Relaxed structures from a DFT study of gaseous norbornadiene; name: bicyclo[2.2.1]hepta-2,5-diene

They can include metastable forms and fragments. An ion may have rearranged or come apart. Learned potentials proposed many of the starting structures.

The neutral form of the molecule with SMILES C1=CC2C=CC1C2 (7 C and 8 H atoms, singlet), relaxed in ωB97X-D3(BJ):
15
pbc="F F F"
C 1.49 0.022 0.319
C 0.981 1.152 -0.182
C -0.469 0.845 -0.604
C -1.258 0.525 0.681
C -0.749 -0.605 1.181
C 0.384 -1.047 0.234
C -0.258 -0.608 -1.111
H 2.473 -0.13 0.767
H 1.455 2.133 -0.243
H -0.936 1.565 -1.29
H -2.041 1.155 1.107
H -1.019 -1.111 2.11
H 0.713 -2.091 0.329
H 0.435 -0.673 -1.964
H -1.2 -1.131 -1.333

The cation of the molecule with SMILES C1=CC2C=CC1C2 (7 C and 8 H atoms, charge +1, doublet), relaxed in ωB97X-D3(BJ):
15
pbc="F F F"
C 1.402 -0.013 0.384
C 0.876 1.152 -0.133
C -0.496 0.811 -0.697
C -1.162 0.581 0.652
C -0.636 -0.584 1.169
C 0.371 -1.108 0.155
C -0.271 -0.643 -1.172
H 2.34 -0.122 0.936
H 1.311 2.154 -0.072
H -0.959 1.542 -1.367
H -1.859 1.264 1.146
H -0.83 -1.011 2.157
H 0.705 -2.144 0.269
H 0.418 -0.711 -2.027
H -1.211 -1.168 -1.4

The neutral form of the molecule with SMILES C1=CC2C=C[C]1C2 (7 C and 7 H atoms, doublet), relaxed in ωB97X-D3(BJ):
14
pbc="F F F"
C -0.508 1.446 0.433
C -1.091 0.771 -0.569
C -0.5 -0.657 -0.564
C 1.006 -0.549 -0.892
C 1.584 0.129 0.112
C 0.447 0.45 1.068
C -0.376 -0.839 0.99
H -0.62 2.5 0.692
H -1.803 1.147 -1.308
H -1.064 -1.416 -1.124
H 1.47 -0.911 -1.813
H 2.621 0.459 0.195
H -1.345 -0.785 1.507
H 0.179 -1.745 1.273

The cation of the molecule with SMILES C1=CC2C=C[C]1C2 (7 C and 7 H atoms, charge +1, singlet), relaxed in ωB97X-D3(BJ):
14
pbc="F F F"
C 1.248 0.868 0.556
C 1.397 0.047 -0.499
C 0.076 -0.744 -0.63
C -1.123 0.175 -0.954
C -1.272 0.997 0.101
C -0.137 0.461 0.89
C -0.23 -0.974 0.998
H 1.843 1.703 0.929
H 2.227 0.003 -1.209
H 0.119 -1.716 -1.14
H -1.652 0.203 -1.911
H -1.874 1.892 0.257
H 0.603 -1.504 1.471
H -1.224 -1.411 1.141

The anion of the molecule with SMILES C1=CC2C=C[C]1C2 (7 C and 7 H atoms, charge -1, singlet), relaxed in ωB97X-D3(BJ):
14
pbc="F F F"
C -0.468 1.421 0.43
C -1.085 0.764 -0.572
C -0.509 -0.672 -0.56
C 0.999 -0.553 -0.886
C 1.544 0.149 0.127
C 0.481 0.476 1.198
C -0.379 -0.83 0.969
H -0.584 2.494 0.639
H -1.797 1.149 -1.313
H -1.073 -1.426 -1.14
H 1.473 -0.919 -1.805
H 2.589 0.488 0.161
H -1.354 -0.791 1.491
H 0.162 -1.749 1.263
